Relaxed point defects in MgIn2N2 (R-3m)

Each is one defect in a periodic cell, named by the atoms that it adds and removes. Nearby atoms may have rearranged, and its site needn't be the most stable one. Unless it was free, the lattice is the bulk crystal's, which may come from another functional.

N in place of one In atom (In23Mg12N25, charge -2), loosely relaxed in r2SCAN:
60
Lattice="-4.958 8.5875 0 -6.6107 1.9083 -7.6945 -8.2634 0.9542 7.6945" pbc="T T T"
N -8.256 2.824 -6.374
N -9.966 5.695 -6.441
N -11.577 8.62 -6.406
In -10.033 3.756 -5.317
In -6.632 3.806 -5.258
In -11.649 6.631 -5.316
In -8.345 6.652 -5.287
In -9.925 9.544 -5.268
In -13.268 9.502 -5.241
In -9.954 3.78 -2.472
In -6.594 3.814 -2.459
In -11.634 6.624 -2.482
In -8.267 6.677 -2.508
In -9.915 9.545 -2.455
In -13.246 9.513 -2.398
N -3.302 1.907 -1.369
N -8.298 4.767 -1.394
N -4.947 4.814 -1.409
N -9.952 7.581 -1.398
N -6.645 1.884 -1.254
N -13.271 7.613 -1.271
N -6.638 7.616 -1.314
N -14.887 10.462 -1.264
N -11.542 4.759 -1.237
Mg -15.073 8.472 -0.082
Mg -11.54 2.84 0.016
Mg -1.708 2.807 -0.01
Mg -8.166 3.072 -0.031
Mg -9.898 5.735 -0.04
Mg -3.387 5.725 -0.043
Mg -13.265 5.764 0.038
Mg -6.588 5.802 -0.046
Mg -11.347 8.563 -0.029
Mg -8.191 8.553 -0.025
Mg -4.997 8.577 0.018
Mg -5.101 2.761 0.118
N -6.605 4.031 1.073
N -9.74 9.418 1.054
N -9.9 3.744 1.247
N -16.59 9.514 1.245
N -13.204 3.838 1.305
N -14.976 6.63 1.263
N -8.314 6.644 1.307
N -11.631 6.745 1.275
N -7.301 1.794 2.307
In -13.345 7.798 2.297
In -9.825 1.781 2.366
In -8.211 4.681 2.393
In -11.529 4.801 2.405
In -9.969 7.731 2.407
N -6.567 1.48 3.182
In -13.221 7.676 5.147
In -9.914 1.906 5.202
In -8.281 4.713 5.217
In -11.586 4.759 5.208
In -9.943 7.64 5.214
In -6.648 1.961 5.392
N -9.944 5.71 6.337
N -11.586 8.581 6.392
N -8.342 2.861 6.481

N in place of one In atom (In23Mg12N25, charge -4), loosely relaxed in r2SCAN:
60
Lattice="-4.958 8.5875 0 -6.6107 1.9083 -7.6945 -8.2634 0.9542 7.6945" pbc="T T T"
Mg -9.925 7.662 -7.673
N -8.233 2.874 -6.412
N -9.924 5.748 -6.429
N -11.571 8.612 -6.34
In -10.011 3.804 -5.31
In -6.611 3.876 -5.263
In -11.645 6.617 -5.293
In -8.245 6.672 -5.281
In -13.27 9.551 -5.264
In -9.902 9.565 -5.248
In -9.92 3.845 -2.478
In -6.587 3.862 -2.456
In -11.565 6.695 -2.471
In -8.222 6.694 -2.496
In -13.25 9.572 -2.437
In -9.899 9.567 -2.434
N -3.254 1.929 -1.364
N -13.229 7.633 -1.373
N -9.892 7.631 -1.374
N -14.922 10.544 -1.361
N -6.605 1.935 -1.33
N -11.557 4.803 -1.309
N -8.264 4.799 -1.349
N -4.926 4.796 -1.319
N -6.59 7.671 -1.317
N -18.152 10.489 -1.038
Mg -14.923 8.594 -0.053
Mg -11.548 2.849 0.027
Mg -14.843 2.856 0.033
Mg -13.215 5.795 -0.011
Mg -9.911 5.793 -0.01
Mg -6.613 5.76 -0.019
Mg -8.234 8.588 -0.028
Mg -8.164 2.843 0.079
Mg -5.067 2.831 0.103
Mg -11.575 8.772 0.114
N -13.381 9.511 1.031
N -4.814 0.923 1.088
N -6.615 3.972 1.135
N -14.916 6.662 1.204
N -11.572 6.729 1.225
N -8.255 6.688 1.236
N -9.931 3.848 1.27
N -13.205 3.869 1.341
N -16.519 9.553 1.351
In -9.779 1.897 2.384
In -8.216 4.762 2.366
In -11.543 4.868 2.429
In -13.196 7.807 2.385
In -10.001 7.817 2.434
N -11.841 8.923 3.865
In -9.875 1.928 5.189
In -11.556 4.803 5.244
In -8.266 4.785 5.189
In -13.156 7.704 5.228
In -9.992 7.692 5.19
In -6.58 1.831 5.295
N -8.236 2.874 6.358
N -9.905 5.734 6.386
Mg -9.922 3.818 7.67

N in place of one In atom (In23Mg12N25, charge +3, atomic moments summing to 0.6 μB), loosely relaxed in r2SCAN:
60
Lattice="-4.958 8.5875 0 -6.6107 1.9083 -7.6945 -8.2634 0.9542 7.6945" pbc="T T T"
N -8.37 2.874 -6.373
N -9.917 5.73 -6.411
N -11.621 8.495 -6.381
In -6.64 3.837 -5.25
In -8.244 6.693 -5.251
In -9.921 9.509 -5.252
In -9.979 3.877 -5.2
In -11.55 6.601 -5.195
In -13.235 9.541 -5.214
In -6.62 3.813 -2.455
In -8.287 6.664 -2.469
In -9.922 9.53 -2.456
In -9.932 3.815 -2.4
In -11.578 6.662 -2.403
In -13.219 9.539 -2.433
N -6.59 7.642 -1.352
N -6.605 1.907 -1.286
N -3.315 1.88 -1.283
N -8.239 4.775 -1.251
N -4.982 4.771 -1.29
N -13.237 7.644 -1.256
N -9.894 7.647 -1.259
N -14.866 10.472 -1.253
N -11.552 4.774 -1.243
Mg -8.328 2.906 -0.079
Mg -4.888 2.901 -0.101
Mg -6.586 5.899 -0.116
Mg -15.049 8.48 -0.094
Mg -11.562 8.505 -0.083
Mg -8.103 8.518 -0.118
Mg -11.559 2.837 0.026
Mg -1.709 2.83 -0.01
Mg -14.845 2.88 -0.002
Mg -13.233 5.747 0.027
Mg -9.899 5.738 0.02
Mg -3.358 5.694 -0.01
N -13.261 3.797 1.318
N -9.901 3.825 1.299
N -11.556 6.699 1.302
N -8.266 6.686 1.307
N -14.812 6.764 1.319
N -16.429 9.554 1.318
N -5.422 1.238 1.5
N -6.603 3.286 1.524
N -12.738 9.83 1.476
N -6.601 1.919 1.648
In -11.595 4.759 2.426
In -9.854 1.968 2.473
In -8.294 4.732 2.482
In -9.964 7.631 2.484
In -13.141 7.666 2.473
In -9.887 1.926 5.244
In -11.582 4.76 5.225
In -13.189 7.65 5.245
In -6.599 1.912 5.322
In -8.242 4.748 5.267
In -9.924 7.655 5.269
N -8.282 2.867 6.446
N -9.944 5.704 6.352
N -11.568 8.564 6.446

N in place of one In atom (In23Mg12N25, charge +1, atomic moments summing to 0.7 μB), loosely relaxed in r2SCAN:
60
Lattice="-4.958 8.5875 0 -6.6107 1.9083 -7.6945 -8.2634 0.9542 7.6945" pbc="T T T"
N -8.195 2.887 -6.397
N -9.947 5.701 -6.407
N -11.6 8.475 -6.389
In -9.969 3.758 -5.279
In -8.275 6.676 -5.269
In -9.942 9.515 -5.288
In -6.593 3.873 -5.247
In -11.615 6.54 -5.222
In -13.197 9.548 -5.248
In -9.923 3.816 -2.456
In -8.268 6.666 -2.485
In -9.903 9.528 -2.486
In -6.598 3.814 -2.435
In -11.598 6.675 -2.424
In -13.212 9.542 -2.424
N -3.289 1.916 -1.367
N -9.906 7.606 -1.357
N -6.588 1.902 -1.286
N -11.571 4.766 -1.293
N -8.248 4.769 -1.282
N -4.993 4.783 -1.266
N -13.239 7.666 -1.252
N -6.611 7.663 -1.336
N -14.879 10.48 -1.273
Mg -8.318 2.901 -0.064
Mg -6.599 5.91 -0.102
Mg -15.06 8.515 -0.103
Mg -4.894 2.676 -0.008
Mg -1.695 2.833 -0.02
Mg -14.844 2.945 -0.016
Mg -11.601 2.884 -0.029
Mg -9.888 5.739 -0.021
Mg -3.376 5.671 -0.006
Mg -13.212 5.788 0.008
Mg -11.374 8.624 -0.007
Mg -8.188 8.582 -0.045
N -4.753 0.84 1.12
N -13.223 3.817 1.301
N -9.939 3.861 1.29
N -8.192 6.612 1.286
N -11.567 6.745 1.281
N -14.807 6.797 1.314
N -16.485 9.545 1.278
N -6.772 3.322 1.585
N -12.871 9.941 1.556
N -6.967 2.12 2.166
In -11.604 4.835 2.425
In -9.888 7.726 2.399
In -13.134 7.774 2.449
In -9.986 2.003 2.46
In -8.354 4.802 2.489
In -9.889 1.928 5.233
In -6.619 1.939 5.215
In -11.603 4.785 5.233
In -13.206 7.661 5.241
In -9.936 7.655 5.22
In -8.258 4.774 5.267
N -8.269 2.886 6.413
N -9.958 5.72 6.37
N -11.573 8.607 6.394

N in place of one In atom (In23Mg12N25, charge -1, atomic moments summing to 0.7 μB), loosely relaxed in r2SCAN:
60
Lattice="-4.958 8.5875 0 -6.6107 1.9083 -7.6945 -8.2634 0.9542 7.6945" pbc="T T T"
N -8.22 2.881 -6.398
N -9.917 5.741 -6.415
N -11.533 8.626 -6.395
In -9.999 3.797 -5.302
In -6.613 3.82 -5.268
In -11.64 6.629 -5.294
In -8.29 6.682 -5.266
In -13.23 9.55 -5.259
In -9.904 9.556 -5.263
In -9.92 3.8 -2.463
In -11.6 6.67 -2.471
In -8.265 6.687 -2.473
In -6.597 3.821 -2.438
In -13.228 9.546 -2.414
In -9.904 9.557 -2.43
N -3.275 1.918 -1.358
N -11.598 4.741 -1.354
N -8.28 4.789 -1.35
N -9.933 7.608 -1.355
N -6.63 1.904 -1.259
N -4.942 4.767 -1.331
N -6.622 7.629 -1.286
N -13.246 7.651 -1.265
N -14.856 10.473 -1.232
Mg -15.057 8.481 -0.104
Mg -1.71 2.834 -0.018
Mg -14.835 2.891 0.001
Mg -11.562 2.882 -0.036
Mg -8.156 3.035 0.03
Mg -13.224 5.736 -0.033
Mg -3.361 5.697 -0.019
Mg -9.888 5.767 -0.004
Mg -6.606 5.775 -0.006
Mg -11.394 8.613 0.012
Mg -8.203 8.58 -0.011
Mg -5.095 2.805 0.126
N -4.771 0.899 1.082
N -6.615 4.01 1.146
N -9.9 3.832 1.246
N -13.191 3.847 1.295
N -14.889 6.717 1.255
N -11.592 6.727 1.265
N -8.288 6.7 1.327
N -16.467 9.552 1.284
N -12.836 9.778 1.953
In -11.525 4.812 2.411
In -8.197 4.755 2.411
In -9.974 7.815 2.418
In -9.938 1.987 2.478
In -13.24 7.521 2.495
N -11.948 9.638 2.887
In -6.665 1.904 5.127
In -11.583 4.764 5.223
In -8.269 4.756 5.218
In -9.924 7.656 5.222
In -9.89 1.906 5.258
In -13.227 7.638 5.266
N -8.264 2.878 6.409
N -9.946 5.725 6.355
N -11.572 8.603 6.376

N in place of one In atom (In23Mg12N25, charge -3, atomic moments summing to 0.6 μB), loosely relaxed in r2SCAN:
60
Lattice="-4.958 8.5875 0 -6.6107 1.9083 -7.6945 -8.2634 0.9542 7.6945" pbc="T T T"
Mg -9.922 7.663 -7.656
Mg -6.581 1.92 -7.644
N -8.223 2.893 -6.408
N -9.911 5.761 -6.427
N -11.575 8.622 -6.344
In -9.999 3.816 -5.314
In -6.599 3.877 -5.258
In -11.644 6.629 -5.296
In -8.244 6.688 -5.276
In -13.26 9.565 -5.259
In -9.901 9.572 -5.254
In -9.914 3.838 -2.484
In -11.578 6.697 -2.478
In -8.24 6.697 -2.486
In -6.6 3.864 -2.449
In -13.25 9.573 -2.437
In -9.902 9.57 -2.439
N -3.256 1.93 -1.359
N -11.59 4.774 -1.361
N -13.235 7.634 -1.371
N -9.909 7.632 -1.369
N -14.926 10.538 -1.364
N -6.607 1.943 -1.335
N -8.277 4.803 -1.34
N -4.932 4.801 -1.326
N -6.603 7.67 -1.308
N -18.159 10.489 -1.037
Mg -14.911 8.611 -0.057
Mg -11.554 2.859 0.023
Mg -13.206 5.78 -0.023
Mg -9.912 5.788 -0.011
Mg -6.626 5.769 -0.007
Mg -8.236 8.604 -0.03
Mg -5.075 2.835 0.108
Mg -8.159 2.852 0.082
Mg -11.56 8.78 0.081
N -13.361 9.533 1.033
N -4.815 0.936 1.09
N -6.615 3.981 1.14
N -14.881 6.684 1.242
N -11.563 6.715 1.219
N -13.203 3.876 1.332
N -9.932 3.854 1.258
N -8.27 6.703 1.266
N -16.518 9.559 1.342
In -13.175 7.824 2.332
In -9.791 1.91 2.373
In -8.219 4.76 2.371
In -11.54 4.858 2.426
In -9.988 7.817 2.404
N -11.778 8.735 3.868
In -9.889 1.928 5.189
In -11.561 4.792 5.24
In -8.264 4.783 5.189
In -9.991 7.676 5.225
In -6.613 1.789 5.289
In -13.159 7.69 5.297
N -8.234 2.869 6.349
N -9.907 5.736 6.378
Mg -9.926 3.826 7.677

In in place of one Mg atom (In49Mg23N48, charge +1), relaxed in r2SCAN:
120
Lattice="-3.3053 9.5417 7.6945 9.916 1.9083 -7.6945 -4.958 10.4959 -7.6945" pbc="T T T"
In 3.276 11.436 -12.899
In 4.956 8.588 -10.133
In 3.302 11.449 -10.117
In 0.002 11.45 -10.138
In 1.653 14.311 -10.132
In 3.306 17.169 -10.137
N 4.957 6.678 -8.997
N -0.003 9.54 -8.994
N 3.303 9.538 -8.991
N 6.609 9.538 -8.992
N -1.662 12.4 -8.993
N 1.647 12.404 -8.99
N 4.955 12.403 -8.985
N -0.003 15.266 -8.995
N 3.301 15.267 -8.99
N 1.651 18.136 -8.992
In 9.913 1.91 -7.694
Mg 8.243 4.802 -7.694
Mg 0.003 7.631 -7.691
Mg 3.303 7.631 -7.694
Mg 6.607 7.633 -7.698
Mg -1.627 10.493 -7.694
Mg 1.651 10.493 -7.69
Mg 4.955 10.492 -7.694
Mg 0.001 13.359 -7.694
Mg 3.299 13.361 -7.689
Mg 1.651 16.219 -7.694
N 8.269 2.861 -6.366
N 3.305 5.726 -6.395
N 6.611 5.725 -6.395
N -1.66 8.592 -6.394
N 1.652 8.589 -6.392
N 4.957 8.588 -6.397
N -3.313 11.448 -6.369
N 3.303 11.45 -6.397
N -0.003 11.451 -6.393
N -1.655 14.311 -6.394
N 1.651 14.314 -6.393
N 0.001 17.179 -6.394
N 3.303 17.179 -6.393
N 1.652 20.047 -6.367
In 3.301 3.82 -5.253
In 4.954 6.683 -5.253
In 3.305 9.542 -5.256
In 6.61 9.543 -5.27
In 1.654 12.405 -5.251
In 4.957 12.405 -5.271
In -0.001 15.268 -5.25
In 3.305 15.266 -5.251
In 6.586 3.831 -5.241
In -1.65 6.677 -5.246
In 1.652 6.679 -5.25
In -3.279 9.527 -5.203
In 0.003 9.541 -5.246
In -4.959 12.438 -5.205
In -1.632 12.416 -5.239
In -3.307 15.271 -5.248
In -1.657 18.128 -5.248
In 1.652 18.106 -5.238
In -0.002 3.839 -2.455
In 3.283 9.529 -2.455
In 6.61 9.509 -2.488
In 4.928 12.419 -2.49
In -4.936 18.114 -2.454
In 3.308 3.819 -2.447
In -1.655 6.679 -2.443
In 1.651 6.678 -2.444
In 4.957 6.675 -2.446
In -3.307 9.541 -2.423
In -0.002 9.541 -2.444
In -4.96 12.403 -2.424
In -1.654 12.403 -2.438
In 1.647 12.405 -2.447
In -3.303 15.262 -2.442
In -0.002 15.266 -2.445
In 3.3 15.268 -2.448
In -1.65 18.126 -2.442
N -0.001 1.897 -1.328
N -1.653 4.767 -1.301
N 1.649 4.767 -1.3
N -0.001 7.631 -1.301
N 3.304 7.635 -1.3
N -1.652 10.495 -1.298
N 1.654 10.495 -1.301
N 4.964 10.498 -1.326
N -3.306 13.358 -1.297
N -0.001 13.357 -1.302
N 3.31 13.354 -1.299
N -4.96 16.22 -1.299
N -1.655 16.219 -1.299
N -6.617 19.086 -1.326
Mg 1.67 2.889 0
Mg -0.001 5.727 0.001
Mg 3.304 5.725 0
Mg -1.649 8.584 -0.005
Mg 1.649 8.586 0
Mg 4.941 8.561 0
Mg 3.269 11.45 0.001
Mg -3.304 11.454 0
Mg -0.002 11.452 -0.004
Mg -4.957 14.313 0.004
Mg -1.653 14.314 0
Mg 1.647 14.315 -0.004
Mg -6.596 17.147 0.002
N -0.002 3.811 1.299
N -1.651 6.679 1.296
N 1.653 6.68 1.301
N -3.304 9.542 1.291
N 0.002 9.542 1.296
N 3.311 9.548 1.298
N -4.959 12.407 1.298
N -1.653 12.407 1.297
N 1.654 12.405 1.299
N -3.306 15.268 1.303
In -1.656 4.777 2.445
In -0.002 7.635 2.438
In -1.653 10.497 2.423
In 1.646 10.496 2.446
In -3.306 13.358 2.439
In -1.626 10.511 5.204

Mg in place of one In atom (In47Mg25N48, charge -1), relaxed in r2SCAN:
120
Lattice="-3.3053 9.5417 7.6945 9.916 1.9083 -7.6945 -4.958 10.4959 -7.6945" pbc="T T T"
In 3.304 11.449 -12.959
In 4.961 8.579 -10.147
In -0.004 11.447 -10.142
In 3.305 11.446 -10.149
In 1.649 14.313 -10.146
In 3.305 17.178 -10.142
N 4.955 6.68 -8.999
N 0.002 9.54 -8.998
N 3.307 9.537 -9.01
N 6.608 9.537 -9.011
N -1.649 12.404 -8.998
N 1.652 12.405 -9.011
N 4.96 12.402 -9.023
N -0.001 15.266 -9
N 3.302 15.264 -9.01
N 1.654 18.124 -8.998
Mg 8.262 4.753 -7.723
Mg 0.004 7.631 -7.695
Mg 3.306 7.637 -7.695
Mg 6.61 7.635 -7.701
Mg -1.652 10.497 -7.703
Mg 1.673 10.505 -7.691
Mg 4.958 10.498 -7.699
Mg 0.006 13.356 -7.698
Mg 3.311 13.355 -7.7
Mg 1.657 16.217 -7.698
N 8.263 2.864 -6.394
N 3.307 5.727 -6.398
N 6.61 5.728 -6.4
N -1.649 8.586 -6.402
N 1.66 8.589 -6.396
N 4.958 8.585 -6.406
N -3.302 11.45 -6.4
N 0.008 11.454 -6.399
N 3.319 11.457 -6.421
N -1.651 14.315 -6.399
N 1.652 14.315 -6.405
N 0 17.175 -6.399
N 3.307 17.168 -6.398
N 1.656 20.037 -6.4
Mg 4.959 12.405 -5.504
In 3.298 3.815 -5.257
In 6.607 3.819 -5.265
In -1.651 6.672 -5.26
In 1.654 6.68 -5.255
In 4.957 6.689 -5.256
In -3.303 9.541 -5.264
In 0.009 9.545 -5.26
In 3.322 9.58 -5.258
In 6.59 9.582 -5.259
In -4.958 12.406 -5.265
In -1.642 12.403 -5.262
In 1.698 12.4 -5.259
In 3.333 15.231 -5.258
In -3.307 15.268 -5.261
In 0.01 15.263 -5.257
In -1.655 18.131 -5.261
In 1.66 18.122 -5.26
In 4.958 12.403 -2.577
In -1.651 6.673 -2.452
In -3.301 9.537 -2.457
In 0.004 9.541 -2.452
In 3.318 9.552 -2.451
In 6.598 9.553 -2.451
In -4.956 12.405 -2.454
In -1.644 12.405 -2.453
In 1.671 12.408 -2.451
In 3.31 15.247 -2.452
In -0.004 3.798 -2.45
In 3.301 3.816 -2.445
In 1.65 6.679 -2.447
In 4.956 6.683 -2.446
In -3.305 15.265 -2.447
In 0.003 15.265 -2.445
In -4.961 18.129 -2.449
In -1.654 18.128 -2.447
N 0.008 1.911 -1.289
N -1.654 4.772 -1.307
N 1.652 4.773 -1.303
N -0.005 7.635 -1.304
N 3.302 7.629 -1.303
N -1.653 10.498 -1.316
N 1.649 10.494 -1.307
N 4.958 10.484 -1.289
N -3.301 13.355 -1.315
N -0.003 13.359 -1.305
N 3.295 13.363 -1.289
N -4.957 16.217 -1.303
N -1.654 16.22 -1.304
N -6.609 19.08 -1.305
Mg 1.649 2.861 -0.009
Mg -0.006 5.725 -0.009
Mg 3.305 5.725 -0.006
Mg -1.672 8.598 0.001
Mg 1.649 8.592 -0.009
Mg 4.957 8.591 -0.009
Mg -3.306 11.446 -0.006
Mg -0.002 11.45 -0.007
Mg 3.32 11.46 -0.03
Mg 6.594 11.459 -0.029
Mg -4.956 14.29 0.004
Mg -1.655 14.31 0
Mg 1.655 14.311 -0.008
Mg -6.611 17.172 -0.008
N -0.004 3.821 1.295
N -1.66 6.684 1.296
N 1.65 6.682 1.293
N -3.316 9.549 1.274
N -0.006 9.547 1.296
N 3.302 9.544 1.294
N -4.957 12.392 1.273
N -1.648 12.408 1.288
N 1.652 12.405 1.294
N -3.301 15.262 1.299
In -1.66 4.78 2.433
In -0.01 7.64 2.433
In -1.697 10.495 2.433
In 1.643 10.499 2.432
In -3.329 13.325 2.434
In -1.669 10.5 5.246
